Relaxed point defects in NbMo3B4 (Cm)

Each is one defect in a periodic cell, named by the atoms that it adds and removes. Nearby atoms may have rearranged, and its site needn't be the most stable one. Unless it was free, the lattice is the bulk crystal's, which may come from another functional.

One interstitial H atom (B24HMo18Nb6), relaxed in r2SCAN with the lattice free:
49
Lattice="-1.5934 6.2004 4.2978 7.9626 -0.0007 -4.2989 0 3.1007 -8.596" pbc="T T T"
Mo 6.374 4.632 -9.853
B 1.611 3.1 -9.103
B 4.762 3.099 -9.136
B 4.795 6.2 -9.125
B 4.777 4.632 -8.154
B 4.776 7.771 -8.156
B 1.589 4.655 -8.11
Mo 3.19 3.106 -7.384
Nb 3.17 6.201 -7.358
Mo 6.403 6.202 -7.424
Nb 0.003 3.094 -7.336
Nb 6.372 3.11 -7.329
H 4.845 6.201 -6.418
Mo 4.774 1.565 -5.54
Mo 4.774 4.607 -5.517
Mo 1.594 4.659 -5.544
Mo 1.597 7.74 -5.545
Mo 4.775 7.792 -5.515
B -0.002 6.2 -4.853
B 0.021 3.105 -4.801
B 3.166 3.093 -4.829
B 6.392 3.094 -4.8
B 3.177 6.2 -4.766
B 6.38 6.2 -4.774
B 0.004 1.548 -3.794
B 6.373 1.542 -3.808
B 3.184 1.555 -3.808
B 3.181 4.642 -3.798
B 0.007 4.656 -3.815
B 6.375 4.652 -3.795
B 0.008 7.748 -3.817
B 3.182 7.76 -3.797
Mo 1.597 3.1 -3.083
Mo 4.782 6.199 -3.075
Nb 4.779 3.096 -3.034
Nb 1.588 6.202 -3.029
Mo 3.178 1.56 -1.251
Mo 3.177 4.641 -1.253
Mo 6.373 4.664 -1.254
Mo -0.001 1.54 -1.245
Mo -0.006 4.663 -1.24
Mo -0.007 7.739 -1.243
B 1.572 3.101 -0.547
B 1.608 6.201 -0.508
B 4.764 6.206 -0.546
B 1.588 4.645 0.483
Mo 0.009 3.098 1.214
Mo 3.191 6.198 1.208
Nb 0.008 6.202 1.27
